Relaxed structures: Fd-3m YRh2(111) on Pm-3m TbHg(111)

1 cell of YRh2(111) on 1 of TbHg(111), with [01-1] along [10-1]; the film is strained by −1.2% and −1.2% in the plane and +1.2% along its normal. The learned potential PET-MAD placed the film on the substrate, for up to three pairs of terminations. DFT then relaxed up to 6 Å on each side of the interface, with the rest of the substrate held and the rest of the film rigid, and the same atoms of each slab alone.

The interface (6 Hg, 12 Rh, 6 Tb and 6 Y atoms), relaxed in r2SCAN+rVV10:
30
Lattice="5.225 0 0 -2.6125 4.525 0 0 0 38.4" pbc="T T F"
Hg -0.002 3.019 6.838
Tb 2.613 1.506 7.739
Hg 5.222 0 8.662
Tb -0.003 3.013 9.842
Hg 2.609 1.511 10.909
Tb 0 0 11.944
Hg 0 3.017 13.01
Tb 2.619 1.505 14.031
Hg -2.611 4.524 15.178
Tb 0.001 3.016 16.375
Hg 2.61 1.508 17.053
Tb 0 0.001 18.603
Rh -0.003 3.022 19.107
Y 2.622 1.505 20.011
Rh 0.009 1.509 21.372
Rh -1.303 3.772 21.365
Rh 1.312 3.766 21.375
Y 2.621 1.508 23.106
Rh -2.601 4.522 23.56
Y 0.012 3.015 24.117
Rh 1.311 0.757 25.749
Rh 3.924 0.756 25.752
Rh 2.618 3.021 25.755
Y 0.004 3.018 27.375
Rh 2.616 1.51 28.003
Y 0.004 0.004 28.373
Rh -1.272 2.274 30.098
Rh 1.304 2.285 30.108
Rh 0.007 4.509 30.11
Y 0.015 0.014 31.518

The strained slab of Fd-3m YRh2(111) alone (12 Rh and 6 Y atoms), relaxed in r2SCAN+rVV10:
18
Lattice="5.225 0 0 -2.6125 4.525 0 0 0 25.6" pbc="T T F"
Rh 0.007 3.023 6.7
Y 2.615 1.515 7.104
Rh 0.001 1.511 8.798
Rh -1.302 3.777 8.811
Rh 1.312 3.782 8.8
Y 2.617 1.516 10.39
Rh 0.009 0.005 10.965
Y 0.007 3.024 11.489
Rh 1.311 0.764 13.138
Rh 3.923 0.763 13.141
Rh 2.618 3.028 13.144
Y 0.004 3.024 14.764
Rh 2.616 1.516 15.392
Y 0.004 0.01 15.762
Rh -1.273 2.281 17.487
Rh 1.303 2.292 17.497
Rh 0.007 4.516 17.499
Y 0.015 0.021 18.907

The interface (6 Hg, 12 Rh, 6 Tb and 6 Y atoms), relaxed in r2SCAN+rVV10:
30
Lattice="5.225 0 0 -2.6125 4.525 0 0 0 38.4" pbc="T T F"
Tb 2.605 4.518 6.879
Hg -0.005 3.011 7.563
Tb 2.607 1.498 8.859
Hg 2.608 4.523 9.936
Tb 0 3.013 11.064
Hg 2.612 1.508 12.105
Tb 0 0 13.171
Hg 0 3.017 14.319
Tb 2.615 1.508 15.306
Hg 0.003 0.001 16.256
Tb 0.011 3.01 17.8
Hg 2.626 1.501 18.268
Y -2.595 4.513 19.336
Rh -1.292 2.25 20.691
Rh 1.314 2.254 20.693
Rh 0.012 4.507 20.677
Y -2.609 4.522 22.43
Rh 0.008 3.013 22.842
Y 2.626 1.501 23.467
Rh -1.3 3.769 25.047
Rh 1.312 3.769 25.045
Rh 0.007 1.509 25.05
Y 2.62 1.504 26.717
Rh -2.605 4.522 27.226
Y 0.007 3.013 27.791
Rh 1.309 0.742 29.422
Rh 3.936 0.746 29.426
Rh 2.622 3.019 29.418
Y 0.012 3.009 31.055
Rh 2.621 1.513 31.494

The strained slab of Fd-3m YRh2(111) alone (12 Rh and 6 Y atoms), relaxed in r2SCAN+rVV10:
18
Lattice="5.225 0 0 -2.6125 4.525 0 0 0 25.6" pbc="T T F"
Y -2.591 4.524 6.697
Rh 2.623 0.019 8.143
Rh 1.328 2.259 8.14
Rh 3.915 2.257 8.138
Y 0.004 0.006 9.822
Rh 0.009 3.018 10.261
Y 2.622 1.51 10.872
Rh 0.007 1.514 12.46
Rh -1.3 3.774 12.458
Rh 1.313 3.775 12.455
Y 2.62 1.51 14.127
Rh 0.007 0.003 14.637
Y 0.007 3.019 15.201
Rh 1.309 0.748 16.833
Rh 3.936 0.752 16.836
Rh 2.622 3.025 16.829
Y 0.012 3.015 18.466
Rh 2.621 1.519 18.904

The interface (6 Hg, 12 Rh, 6 Tb and 6 Y atoms), relaxed in r2SCAN+rVV10:
30
Lattice="5.225 0 0 -2.6125 4.525 0 0 0 38.4" pbc="T T F"
Tb 2.605 4.518 6.631
Hg -0.005 3.011 7.315
Tb 2.607 1.498 8.611
Hg 2.608 4.523 9.688
Tb 0 3.013 10.817
Hg 2.612 1.508 11.857
Tb 0 0 12.924
Hg 0.001 3.017 13.933
Tb 2.61 1.512 15.122
Hg -0.003 0.005 16.072
Tb -0.003 3.022 17.136
Hg 2.602 1.521 18.717
Rh 0.003 3.025 19.518
Y 5.218 0.01 19.73
Rh 2.614 0.02 21.628
Rh 1.317 2.252 21.608
Rh 3.894 2.262 21.613
Y -0.004 0.007 23.139
Rh 2.603 1.52 23.789
Y -0.005 3.025 24.28
Rh 1.306 0.764 25.944
Rh 3.916 0.763 25.939
Rh 2.609 3.026 25.941
Y -0.004 3.026 27.565
Rh -0.004 0.01 28.193
Y 2.61 1.519 28.563
Rh 0.011 1.534 30.297
Rh -1.287 3.76 30.288
Rh 1.289 3.769 30.299
Y 2.625 1.515 31.708
